Relaxed structures: Cmcm Fe3Al2Si4(001) on Fm-3m TaN(100)

5 cells of Fe3Al2Si4(001) on 12 of TaN(100), with [5-10] along [01-5]; the film is strained by +2.9% and +2.5% in the plane and −1.3% along its normal. The learned potential PET-MAD placed the film on the substrate, for up to three pairs of terminations. DFT then relaxed up to 6 Å on each side of the interface, with the rest of the substrate held and the rest of the film rigid, and the same atoms of each slab alone.

The interface (30 Al, 45 Fe, 72 N, 60 Si and 72 Ta atoms), relaxed in r2SCAN+rVV10:
279
Lattice="6.2063 9.3095 0 -6.2063 9.3095 0 0 0 40.32" pbc="T T F"
N -0.277 3.003 6.888
N -3.381 6.106 6.888
N -0.277 6.106 6.888
N 2.826 6.106 6.888
N -3.381 9.209 6.888
N -0.277 9.209 6.888
N 2.826 9.209 6.888
N 5.929 9.209 6.888
N -3.381 12.312 6.888
N -0.277 12.312 6.888
N 2.826 12.312 6.888
N -0.277 15.415 6.888
Ta -1.831 4.551 7.249
Ta 1.272 4.551 7.249
Ta -4.934 7.654 7.249
Ta -1.831 7.654 7.249
Ta 1.272 7.654 7.249
Ta 4.376 7.654 7.249
Ta -4.934 10.757 7.249
Ta -1.831 10.757 7.249
Ta 1.272 10.757 7.249
Ta 4.376 10.757 7.249
Ta -1.831 13.86 7.249
Ta 1.272 13.86 7.249
Ta -0.238 3.025 9.175
Ta -3.341 6.128 9.175
Ta -0.238 6.128 9.175
Ta 2.865 6.128 9.175
Ta -3.341 9.231 9.175
Ta -0.238 9.231 9.175
Ta 2.865 9.231 9.175
Ta 5.969 9.231 9.175
Ta -3.341 12.334 9.175
Ta -0.238 12.334 9.175
Ta 2.865 12.334 9.175
Ta -0.238 15.437 9.175
N -1.789 4.579 9.426
N 1.314 4.58 9.426
N -4.892 7.683 9.426
N -1.789 7.683 9.426
N 1.314 7.683 9.426
N 4.418 7.683 9.426
N -4.892 10.786 9.426
N -1.789 10.786 9.426
N 1.314 10.786 9.426
N 4.418 10.786 9.426
N -1.789 13.889 9.426
N 1.314 13.889 9.426
N -0.301 3.011 11.43
N -3.404 6.114 11.43
N -0.301 6.114 11.43
N 2.802 6.114 11.43
N -3.404 9.217 11.43
N -0.301 9.217 11.43
N 2.802 9.217 11.43
N 5.905 9.217 11.43
N -3.404 12.32 11.43
N -0.301 12.32 11.43
N 2.802 12.32 11.43
N -0.301 15.423 11.43
Ta -1.844 4.565 11.641
Ta 1.259 4.565 11.641
Ta -4.947 7.668 11.641
Ta -1.844 7.668 11.641
Ta 1.259 7.668 11.641
Ta 4.362 7.668 11.641
Ta -4.947 10.771 11.641
Ta -1.844 10.771 11.641
Ta 1.259 10.771 11.641
Ta 4.362 10.771 11.641
Ta -1.844 13.874 11.641
Ta 1.259 13.874 11.641
Ta -0.064 3.047 13.647
Ta -3.154 6.195 13.602
Ta 2.992 6.238 13.623
Ta -0.28 6.167 13.664
Ta 3.016 9.12 13.652
Ta 5.858 9.106 13.654
Ta -3.2 9.264 13.661
Ta -0.179 9.326 13.663
N -1.764 10.984 13.694
Ta -3.527 12.345 13.677
Ta -0.027 12.379 13.663
Ta 2.73 12.416 13.745
Ta -0.327 15.562 13.67
N -1.726 4.471 13.836
N 1.356 4.776 13.848
N -4.809 7.709 13.773
N -4.949 10.582 13.804
N 4.445 10.857 13.814
N 1.322 14.144 13.83
N 1.332 7.704 13.893
N -1.66 7.79 13.915
N 1.505 10.668 13.891
N -1.765 13.856 13.855
N 4.398 7.657 14.328
N -3.438 6.251 15.771
Ta -1.491 10.779 15.766
N -3.168 12.245 15.8
N -0.289 3.062 15.922
N -0.15 6.136 15.932
N 2.834 6.132 15.925
Ta -5.006 7.738 15.948
N 5.99 9.238 15.919
N -3.258 9.268 15.855
Ta 1.366 4.442 16.001
Ta -1.849 4.712 16.007
N -0.167 9.076 15.986
N 2.881 9.268 16.036
Ta 4.525 10.695 16.018
Ta -4.857 10.91 15.95
N 2.926 12.277 15.959
N -0.194 12.518 15.999
Ta 1.47 13.919 16.012
N -0.215 15.419 16.032
Ta -1.785 7.54 16.061
Ta 1.207 10.819 16.057
Ta -1.873 13.947 16.115
Ta 1.472 7.679 16.163
Ta 4.428 7.649 16.39
N -1.82 10.81 17.797
Ta -3.175 6.133 18.029
N -4.795 7.667 18.026
Ta -3.279 9.263 18.044
N -4.905 10.747 18.03
Ta -3.342 12.318 18.009
N -1.512 4.466 18.105
N 1.23 4.697 18.057
Ta 2.98 12.448 18.149
N 1.226 13.937 18.137
Ta 2.949 6.028 18.209
N -1.623 7.698 18.177
N 1.537 10.793 18.16
N 4.506 10.893 18.156
N 1.251 7.643 18.256
Ta 3.162 9.179 18.309
Ta -0.193 9.414 18.275
N -1.712 13.819 18.34
Ta -0.269 12.234 18.374
Ta -0.305 15.608 18.389
N 4.974 8.164 18.465
Ta -0.065 3.005 18.673
Ta -0.31 6.079 18.758
Ta -5.929 9.31 19.162
Fe -2.136 4.555 19.957
Fe -1.668 8.427 19.956
Al 1.522 14.122 20.035
Fe 4.202 7.421 20.092
Al 1.623 10.948 20.113
Fe 4.214 11.113 20.128
Al 1.582 7.527 20.166
Fe -1.957 12.88 20.19
Al 1.843 3.515 20.41
Si -1.021 10.708 20.578
Al -3.811 8.975 20.662
Si -3.057 6.58 20.86
Si -0.75 14.665 21.228
Fe 0.589 5.43 21.317
Si 2.997 5.58 21.258
Si 3.006 9.224 21.33
Fe 0.58 16.497 21.287
Fe 0.616 1.611 21.45
Si -0.71 3.447 21.369
Fe 0.463 12.605 21.427
Si -0.757 7.22 21.506
Si 5.419 9.094 21.497
Fe 0.557 9.249 21.453
Si 2.966 12.649 21.572
Si -3.106 11.184 21.781
Fe -1.952 5.3 22.518
Fe -1.979 9.25 22.544
Fe 4.252 7.26 22.573
Fe 4.264 10.919 22.618
Fe -2.005 13.034 22.657
Al 1.658 14.703 22.706
Al 1.647 7.303 22.8
Al 1.632 3.666 22.926
Al 1.617 10.925 22.864
Al -4.566 9.089 22.962
Si 0.146 16.537 23.632
Si 0.157 1.671 23.723
Si 0.082 5.433 23.667
Si 0.063 9.139 23.698
Si 0.105 12.868 23.686
Si -1.629 7.269 23.902
Si -1.551 11.058 23.905
Si -1.546 3.511 23.96
Si 4.66 9.1 24.002
Si -1.552 14.762 24.008
Al -3.086 5.382 24.883
Al 3.11 7.273 24.925
Al -3.013 9.155 24.949
Al 3.143 10.979 24.933
Al -3.045 12.88 24.959
Fe 0.515 3.555 25.102
Fe 0.485 7.276 25.063
Fe -5.679 9.11 25.112
Fe 0.505 11.005 25.097
Fe 0.541 14.719 25.075
Si -0.573 1.703 26.308
Fe -1.987 3.544 26.312
Si -0.573 5.427 26.308
Si 1.838 5.399 26.317
Si -4.369 7.26 26.317
Fe -1.987 7.268 26.312
Si 1.838 9.122 26.317
Fe 4.219 9.13 26.312
Si -0.573 9.151 26.308
Si -4.369 10.984 26.317
Fe -1.987 10.992 26.312
Si 1.838 12.846 26.317
Si -0.573 12.875 26.308
Fe -1.987 14.716 26.312
Si -0.573 16.599 26.308
Fe 0.538 3.56 27.541
Fe 0.538 7.284 27.541
Fe -5.669 9.146 27.541
Fe 0.538 11.008 27.541
Fe 0.538 14.731 27.541
Al -3.065 5.404 27.695
Al 3.142 7.266 27.695
Al -3.065 9.128 27.695
Al 3.142 10.99 27.695
Al -3.065 12.852 27.695
Si -1.558 3.549 28.637
Si -1.558 7.273 28.637
Si 4.649 9.134 28.637
Si -1.558 10.996 28.637
Si -1.558 14.72 28.637
Si 0.152 1.694 28.877
Si 0.152 5.417 28.877
Si 0.152 9.141 28.877
Si 0.152 12.865 28.877
Si 0.152 16.589 28.877
Al 1.658 3.556 29.832
Al 1.658 7.28 29.832
Al -4.549 9.142 29.832
Al 1.658 11.004 29.832
Al 1.658 14.727 29.832
Fe -1.944 5.413 29.985
Fe 4.262 7.275 29.985
Fe -1.944 9.137 29.985
Fe 4.262 10.999 29.985
Fe -1.944 12.861 29.985
Fe 0.588 1.693 31.196
Si -0.752 3.554 31.208
Fe 0.588 5.417 31.196
Si 2.982 5.417 31.163
Si -3.224 7.279 31.163
Si -0.752 7.278 31.208
Fe 0.589 9.14 31.196
Si 2.982 9.141 31.163
Si 5.454 9.14 31.208
Si -3.224 11.003 31.163
Si -0.752 11.002 31.208
Fe 0.588 12.864 31.196
Si 2.982 12.865 31.163
Si -0.752 14.725 31.208
Fe 0.589 16.588 31.196
Fe -1.919 5.419 32.392
Fe 4.288 7.281 32.392
Fe -1.919 9.143 32.392
Fe 4.288 11.005 32.392
Fe -1.919 12.867 32.392
Al 1.744 3.553 32.715
Al 1.744 7.277 32.715
Al -4.462 9.139 32.715
Al 1.744 11 32.715
Al 1.744 14.724 32.715
Si 0.103 1.688 33.513
Si -2.017 3.558 33.53
Si 0.103 5.411 33.513
Si -2.017 7.281 33.53
Si 0.103 9.135 33.513
Si 4.189 9.143 33.53
Si -2.017 11.005 33.53
Si 0.103 12.859 33.513
Si -2.017 14.729 33.53
Si 0.103 16.583 33.513

The slab of Fm-3m TaN(100) alone (72 N and 72 Ta atoms), relaxed in r2SCAN+rVV10:
144
Lattice="6.2063 9.3095 0 -6.2063 9.3095 0 0 0 25.6" pbc="T T F"
N -0.277 3.003 7.032
N -3.381 6.106 7.032
N -0.277 6.106 7.032
N 2.826 6.106 7.032
N -3.381 9.209 7.032
N -0.277 9.209 7.032
N 2.826 9.209 7.032
N 5.929 9.209 7.032
N -3.381 12.312 7.032
N -0.277 12.312 7.032
N 2.826 12.312 7.032
N -0.277 15.415 7.032
Ta -1.831 4.551 7.393
Ta 1.272 4.551 7.393
Ta -4.934 7.654 7.393
Ta -1.831 7.654 7.393
Ta 1.272 7.654 7.393
Ta 4.376 7.654 7.393
Ta -4.934 10.757 7.393
Ta -1.831 10.757 7.393
Ta 1.272 10.757 7.393
Ta 4.376 10.757 7.393
Ta -1.831 13.86 7.393
Ta 1.272 13.86 7.393
Ta -0.238 3.025 9.318
Ta -3.341 6.128 9.318
Ta -0.238 6.128 9.318
Ta 2.865 6.128 9.318
Ta -3.341 9.231 9.318
Ta -0.238 9.231 9.318
Ta 2.865 9.231 9.318
Ta 5.969 9.231 9.318
Ta -3.341 12.334 9.318
Ta -0.238 12.334 9.318
Ta 2.865 12.334 9.318
Ta -0.238 15.437 9.318
N -1.789 4.579 9.569
N 1.314 4.58 9.569
N -4.892 7.683 9.569
N -1.789 7.683 9.569
N 1.314 7.683 9.569
N 4.418 7.683 9.569
N -4.892 10.786 9.569
N -1.789 10.786 9.569
N 1.314 10.786 9.569
N 4.418 10.786 9.569
N -1.789 13.889 9.569
N 1.314 13.889 9.569
N -0.301 3.011 11.573
N -3.404 6.114 11.573
N -0.301 6.114 11.573
N 2.802 6.114 11.573
N -3.404 9.217 11.573
N -0.301 9.217 11.573
N 2.802 9.217 11.573
N 5.905 9.217 11.573
N -3.404 12.32 11.573
N -0.301 12.32 11.573
N 2.802 12.32 11.573
N -0.301 15.423 11.573
Ta -1.844 4.565 11.784
Ta 1.259 4.565 11.784
Ta -4.947 7.668 11.784
Ta -1.844 7.668 11.784
Ta 1.259 7.668 11.784
Ta 4.362 7.668 11.784
Ta -4.947 10.771 11.784
Ta -1.844 10.771 11.784
Ta 1.259 10.771 11.784
Ta 4.362 10.771 11.784
Ta -1.844 13.874 11.784
Ta 1.259 13.874 11.784
Ta 0.044 0.084 13.745
Ta 0.042 3.18 13.744
Ta -3.06 6.29 13.745
Ta 0.047 6.287 13.744
Ta 3.146 6.29 13.745
Ta -3.058 9.388 13.744
Ta 0.044 9.394 13.745
Ta 3.149 9.388 13.744
Ta -3.055 12.496 13.744
Ta 0.042 12.49 13.744
Ta 3.15 12.496 13.744
Ta 0.047 15.597 13.744
N -1.519 4.731 14.067
N 1.581 4.728 14.063
N -4.625 7.834 14.072
N -1.522 7.833 14.07
N 1.581 7.835 14.072
N 4.684 7.833 14.07
N -4.624 10.935 14.071
N -1.524 10.935 14.072
N 1.583 10.935 14.071
N 4.683 10.935 14.072
N -1.519 14.041 14.067
N 1.581 14.037 14.063
N -0.056 3.123 16.021
N -3.157 6.225 16.03
N -0.056 6.243 16.024
N 3.049 6.225 16.03
N -3.157 9.34 16.029
N -0.055 9.342 16.042
N 3.049 9.339 16.029
N 6.152 9.342 16.043
N -0.055 12.432 16.022
N -3.161 12.454 16.029
N 3.046 12.454 16.029
N -0.056 15.553 16.024
Ta -1.588 4.687 16.256
Ta 1.492 4.687 16.255
Ta -4.695 7.789 16.262
Ta -1.601 7.79 16.262
Ta 1.511 7.789 16.262
Ta 4.605 7.79 16.262
Ta -4.694 10.898 16.261
Ta -1.605 10.899 16.263
Ta 1.513 10.897 16.262
Ta 4.601 10.899 16.263
Ta -1.587 13.997 16.257
Ta 1.493 13.997 16.255
Ta 0.097 3.211 18.181
Ta -3 6.329 18.186
Ta 0.101 6.317 18.185
Ta 3.207 6.329 18.186
Ta -6.094 9.414 18.194
Ta -3 9.413 18.19
Ta 0.112 9.414 18.194
Ta 3.206 9.413 18.19
Ta -2.996 12.505 18.186
Ta 0.097 12.521 18.182
Ta 3.21 12.505 18.186
Ta 0.101 15.626 18.185
N -1.464 4.753 18.585
N 1.647 4.75 18.568
N -4.562 7.854 18.604
N -1.455 7.861 18.595
N 1.645 7.854 18.604
N 4.752 7.861 18.595
N -4.561 10.963 18.596
N -1.455 10.952 18.595
N 1.645 10.963 18.596
N 4.751 10.952 18.594
N -1.464 14.063 18.585
N 1.647 14.06 18.569

The strained slab of Cmcm Fe3Al2Si4(001) alone (30 Al, 45 Fe and 60 Si atoms), relaxed in r2SCAN+rVV10:
135
Lattice="6.2063 9.3095 0 -6.2063 9.3095 0 0 0 26.88" pbc="T T F"
Al 1.649 3.688 6.667
Al 1.649 7.411 6.667
Al -4.558 9.273 6.667
Al 1.649 11.135 6.667
Al 1.649 14.859 6.667
Fe -2.11 5.549 7.032
Fe 4.096 7.411 7.032
Fe -2.11 9.273 7.032
Fe 4.096 11.135 7.032
Fe -2.11 12.997 7.032
Si -0.773 3.687 7.655
Si -0.773 7.411 7.655
Si 5.433 9.273 7.655
Si -0.773 11.135 7.655
Si -0.773 14.859 7.655
Si 2.89 5.549 7.869
Si -3.316 7.411 7.869
Si 2.89 9.273 7.869
Si -3.316 11.135 7.869
Si 2.89 12.997 7.869
Fe 0.519 1.826 7.992
Fe 0.519 5.55 7.992
Fe 0.52 9.273 7.992
Fe 0.52 12.997 7.992
Fe 0.519 16.721 7.992
Fe -2.031 5.548 9.237
Fe 4.175 7.41 9.237
Fe -2.031 9.272 9.237
Fe 4.175 11.134 9.237
Fe -2.031 12.996 9.237
Al 1.586 3.688 9.373
Al 1.586 7.412 9.373
Al -4.62 9.274 9.373
Al 1.586 11.135 9.373
Al 1.586 14.859 9.373
Si 0.06 1.826 10.267
Si 0.06 5.55 10.267
Si 0.06 9.274 10.267
Si 0.06 12.997 10.267
Si 0.06 16.721 10.267
Si -1.622 3.686 10.566
Si -1.622 7.41 10.566
Si 4.585 9.272 10.566
Si -1.622 11.133 10.566
Si -1.622 14.857 10.566
Al -3.144 5.544 11.506
Al 3.062 7.406 11.506
Al -3.144 9.268 11.506
Al 3.062 11.13 11.506
Al -3.144 12.992 11.506
Fe 0.46 3.69 11.684
Fe 0.46 7.414 11.684
Fe -5.747 9.276 11.684
Fe 0.46 11.138 11.684
Fe 0.459 14.861 11.684
Si -0.632 1.84 12.905
Fe -2.046 3.681 12.91
Si 1.779 5.535 12.914
Si -0.632 5.564 12.905
Si -4.427 7.397 12.914
Fe -2.046 7.404 12.91
Si -0.632 9.287 12.905
Si 1.779 9.259 12.914
Fe 4.16 9.266 12.91
Si -4.428 11.121 12.914
Fe -2.046 11.128 12.91
Si -0.632 13.011 12.905
Si 1.779 12.983 12.914
Fe -2.046 14.852 12.91
Si -0.632 16.735 12.905
Fe 0.479 3.696 14.138
Fe 0.479 7.42 14.138
Fe -5.727 9.282 14.138
Fe 0.479 11.144 14.138
Fe 0.479 14.868 14.138
Al -3.123 5.541 14.293
Al 3.083 7.403 14.293
Al -3.123 9.264 14.293
Al 3.083 11.126 14.293
Al -3.123 12.988 14.293
Si -1.616 3.685 15.235
Si -1.616 7.409 15.235
Si 4.59 9.271 15.235
Si -1.616 11.133 15.235
Si -1.616 14.857 15.235
Si 0.094 1.83 15.475
Si 0.094 5.554 15.475
Si 0.094 9.277 15.475
Si 0.094 13.001 15.475
Si 0.094 16.725 15.475
Al 1.599 3.692 16.43
Al 1.599 7.416 16.43
Al -4.607 9.278 16.43
Al 1.599 11.14 16.43
Al 1.599 14.864 16.43
Fe -2.003 5.549 16.583
Fe 4.204 7.411 16.583
Fe -2.003 9.273 16.583
Fe 4.204 11.135 16.583
Fe -2.003 12.997 16.583
Fe 0.53 1.829 17.794
Si -0.811 3.69 17.805
Fe 0.53 5.553 17.794
Si 2.923 5.554 17.76
Si -3.283 7.416 17.76
Si -0.811 7.414 17.805
Fe 0.53 9.277 17.794
Si 2.923 9.277 17.76
Si 5.396 9.276 17.805
Si -3.283 11.139 17.76
Si -0.811 11.138 17.805
Fe 0.53 13.001 17.794
Si 2.923 13.001 17.76
Si -0.811 14.862 17.805
Fe 0.53 16.724 17.794
Fe -1.977 5.556 18.989
Fe 4.229 7.418 18.989
Fe -1.977 9.279 18.989
Fe 4.229 11.141 18.989
Fe -1.977 13.003 18.989
Al 1.685 3.689 19.312
Al 1.685 7.413 19.312
Al -4.521 9.275 19.312
Al 1.685 11.137 19.312
Al 1.685 14.861 19.312
Si 0.045 1.824 20.11
Si -2.076 3.694 20.127
Si 0.045 5.548 20.11
Si -2.076 7.418 20.127
Si 0.044 9.272 20.11
Si 4.13 9.28 20.127
Si -2.076 11.142 20.127
Si 0.045 12.995 20.11
Si -2.076 14.865 20.127
Si 0.045 16.719 20.11

The interface (30 Al, 45 Fe, 72 N, 60 Si and 72 Ta atoms), relaxed in r2SCAN+rVV10:
279
Lattice="6.2063 9.3095 0 -6.2063 9.3095 0 0 0 40.96" pbc="T T F"
N -0.277 3.003 6.715
N -3.381 6.106 6.715
N -0.277 6.106 6.715
N 2.826 6.106 6.715
N -3.381 9.209 6.715
N -0.277 9.209 6.715
N 2.826 9.209 6.715
N 5.929 9.209 6.715
N -3.381 12.312 6.715
N -0.277 12.312 6.715
N 2.826 12.312 6.715
N -0.277 15.415 6.715
Ta -1.831 4.551 7.076
Ta 1.272 4.551 7.076
Ta -4.934 7.654 7.076
Ta -1.831 7.654 7.076
Ta 1.272 7.654 7.076
Ta 4.376 7.654 7.076
Ta -4.934 10.757 7.076
Ta -1.831 10.757 7.076
Ta 1.272 10.757 7.076
Ta 4.376 10.757 7.076
Ta -1.831 13.86 7.076
Ta 1.272 13.86 7.076
Ta -0.238 3.025 9.001
Ta -3.341 6.128 9.001
Ta -0.238 6.128 9.001
Ta 2.865 6.128 9.001
Ta -3.341 9.231 9.001
Ta -0.238 9.231 9.001
Ta 2.865 9.231 9.001
Ta 5.969 9.231 9.001
Ta -3.341 12.334 9.001
Ta -0.238 12.334 9.001
Ta 2.865 12.334 9.001
Ta -0.238 15.437 9.001
N -1.789 4.579 9.252
N 1.314 4.58 9.252
N -4.892 7.683 9.252
N -1.789 7.683 9.252
N 1.314 7.683 9.252
N 4.418 7.683 9.252
N -4.892 10.786 9.252
N -1.789 10.786 9.252
N 1.314 10.786 9.252
N 4.418 10.786 9.252
N -1.789 13.889 9.252
N 1.314 13.889 9.252
N -0.301 3.011 11.256
N -3.404 6.114 11.256
N -0.301 6.114 11.256
N 2.802 6.114 11.256
N -3.404 9.217 11.256
N -0.301 9.217 11.256
N 2.802 9.217 11.256
N 5.905 9.217 11.256
N -3.404 12.32 11.256
N -0.301 12.32 11.256
N 2.802 12.32 11.256
N -0.301 15.423 11.256
Ta -1.844 4.565 11.467
Ta 1.259 4.565 11.467
Ta -4.947 7.668 11.467
Ta -1.844 7.668 11.467
Ta 1.259 7.668 11.467
Ta 4.362 7.668 11.467
Ta -4.947 10.771 11.467
Ta -1.844 10.771 11.467
Ta 1.259 10.771 11.467
Ta 4.362 10.771 11.467
Ta -1.844 13.874 11.467
Ta 1.259 13.874 11.467
Ta -0.018 3.26 13.447
Ta -3.115 6.371 13.447
Ta -0.011 6.372 13.44
Ta -3.102 9.472 13.43
Ta 3.092 9.482 13.437
Ta -0.022 12.572 13.446
Ta 3.103 12.583 13.445
Ta -0.017 0.158 13.45
Ta 3.11 6.37 13.452
Ta -0.015 9.473 13.453
Ta -3.098 12.577 13.453
Ta -0.018 15.687 13.453
N -1.556 4.819 13.724
N 1.537 4.809 13.717
N -4.681 7.923 13.719
N -1.559 7.915 13.723
N 1.532 7.915 13.734
N -4.673 11.022 13.718
N 1.526 11.031 13.702
N 4.644 11.017 13.73
N 1.52 14.124 13.716
N 4.638 7.916 13.765
N -1.573 11.018 13.768
N -1.568 14.12 13.755
N -0.045 0.13 15.699
N -0.038 3.217 15.681
N -3.161 6.287 15.677
N -0.07 6.356 15.683
N -3.188 9.363 15.673
N -0.048 9.438 15.697
N 2.976 9.435 15.687
N -0.066 12.509 15.726
N 3.079 12.516 15.679
N -0.054 15.657 15.727
N 3.115 6.286 15.824
N -3.137 12.578 15.834
Ta -1.588 4.764 15.94
Ta 1.426 4.787 15.908
Ta -4.725 7.807 15.938
Ta 1.518 7.779 15.934
Ta -4.671 10.927 15.914
Ta 1.48 10.961 15.933
Ta 1.497 14.009 15.948
Ta -1.658 7.868 15.954
Ta 4.525 7.968 16.003
Ta -1.681 10.906 15.993
Ta 4.555 10.959 15.966
Ta -1.523 14.072 15.992
N 1.302 4.812 17.91
N 1.22 7.923 17.92
N -4.989 11.043 17.905
N 1.348 10.987 17.946
Ta 3.068 12.727 17.938
N -1.334 4.817 18.036
Ta -3.129 6.282 17.967
N -1.456 7.859 18.027
N -4.871 7.982 17.957
Ta -3.128 9.459 17.979
Ta 3.102 9.493 17.975
N 4.742 11.097 18.025
N -1.475 14.121 18.014
N 1.266 14.146 18.006
N 4.799 7.934 18.083
N -1.41 11 18.073
Ta 2.997 6.471 18.184
Ta -3.205 12.463 18.206
Ta -0.059 12.501 18.725
Ta -0.033 15.763 18.723
Ta -0.102 0.305 18.795
Ta -0.1 9.332 18.796
Ta 0.036 3.314 18.952
Ta 0.01 6.312 18.953
Si 2.198 4.815 20.072
Si 2.203 8.277 20.069
Si -4.002 10.675 20.082
Si -3.978 6.755 20.234
Si 2.232 12.257 20.225
Al -2.273 4.854 20.55
Al -2.341 8.724 20.748
Al 3.858 10.237 20.739
Al -2.236 12.363 20.845
Al 3.96 6.592 20.851
Fe 0.17 1.1 21.038
Fe 0.154 4.833 21.028
Fe 0.172 8.549 21.037
Fe 0.201 12.273 21.125
Fe 0.195 15.996 21.127
Si -1.116 2.937 22.128
Si 1.417 14.134 22.126
Si 1.289 2.981 22.223
Si -1.11 6.72 22.158
Si 1.302 6.664 22.224
Si -4.879 8.596 22.208
Si 1.326 10.359 22.203
Fe 2.723 4.817 22.301
Fe 2.716 8.496 22.301
Si 5.128 8.522 22.272
Si -1.076 10.436 22.282
Fe -3.491 10.464 22.308
Fe 2.723 12.207 22.344
Fe -3.482 6.745 22.352
Si -1.012 14.13 22.352
Fe 0.201 1.1 23.512
Fe 0.202 4.819 23.505
Fe 0.2 8.54 23.511
Fe 0.201 12.264 23.542
Fe 0.198 15.993 23.543
Al -2.383 4.822 23.614
Al 3.81 6.677 23.682
Al -2.388 8.566 23.664
Al 3.823 10.397 23.659
Al -2.395 12.282 23.685
Si 2.279 4.825 24.611
Si -3.905 6.687 24.626
Si 2.285 8.547 24.609
Si -3.922 10.415 24.613
Si 2.301 12.273 24.624
Si 0.586 2.959 24.876
Si 0.586 6.679 24.874
Si -5.612 8.545 24.878
Si 0.595 10.403 24.878
Si 0.599 14.128 24.878
Al -0.929 4.811 25.835
Al -0.929 8.535 25.835
Al 5.278 10.397 25.835
Al -0.929 12.259 25.835
Al -0.929 15.982 25.835
Fe 2.681 6.694 25.989
Fe -3.526 8.556 25.989
Fe 2.681 10.418 25.989
Fe -3.526 12.28 25.989
Fe 2.681 14.142 25.989
Fe 0.154 2.95 27.217
Si 1.568 4.833 27.212
Si -2.227 6.666 27.221
Fe 0.154 6.674 27.217
Si 3.979 8.528 27.221
Si 1.568 8.557 27.212
Si -4.638 10.419 27.212
Si -2.228 10.39 27.221
Fe 0.154 10.398 27.217
Si 1.568 12.281 27.212
Si 3.979 12.252 27.221
Si -2.228 14.114 27.221
Fe 0.154 14.122 27.217
Si 1.568 16.005 27.212
Fe 0.154 17.845 27.217
Fe 2.679 6.69 28.445
Fe -3.527 8.552 28.445
Fe 2.679 10.414 28.445
Fe -3.527 12.275 28.445
Fe 2.679 14.137 28.445
Al -0.923 4.81 28.6
Al -0.923 8.534 28.6
Al 5.283 10.396 28.6
Al -0.923 12.258 28.6
Al -0.923 15.982 28.6
Si 0.58 2.957 29.541
Si 0.58 6.681 29.541
Si -5.626 8.542 29.541
Si 0.58 10.404 29.541
Si 0.58 14.128 29.541
Si 2.298 4.824 29.797
Si -3.908 6.686 29.797
Si 2.298 8.548 29.797
Si -3.908 10.41 29.797
Si 2.298 12.272 29.797
Al -2.395 4.825 30.758
Al 3.811 6.687 30.758
Al -2.395 8.549 30.758
Al 3.811 10.411 30.758
Al -2.395 12.272 30.758
Fe 0.204 1.096 30.861
Fe 0.204 4.819 30.861
Fe 0.204 8.543 30.861
Fe 0.204 12.267 30.861
Fe 0.204 15.991 30.861
Fe 2.717 4.825 32.087
Fe -3.489 6.686 32.087
Fe 2.717 8.548 32.087
Fe -3.489 10.41 32.087
Fe 2.717 12.272 32.087
Si -1.119 2.961 32.216
Si -1.119 6.685 32.216
Si 5.087 8.547 32.216
Si -1.119 10.409 32.216
Si -1.119 14.133 32.216
Si 1.324 2.962 32.261
Si 1.324 6.685 32.261
Si -4.882 8.547 32.261
Si 1.324 10.409 32.261
Si 1.324 14.133 32.261
Fe 0.128 1.101 33.191
Fe 0.128 4.824 33.191
Fe 0.128 8.548 33.191
Fe 0.128 12.272 33.191
Fe 0.128 15.996 33.191
Al -2.395 4.82 33.623
Al 3.812 6.682 33.623
Al -2.395 8.544 33.623
Al 3.812 10.406 33.623
Al -2.395 12.267 33.623
Si 2.075 4.812 34.305
Si -4.131 6.674 34.305
Si 2.075 8.536 34.305
Si -4.131 10.397 34.305
Si 2.075 12.259 34.305
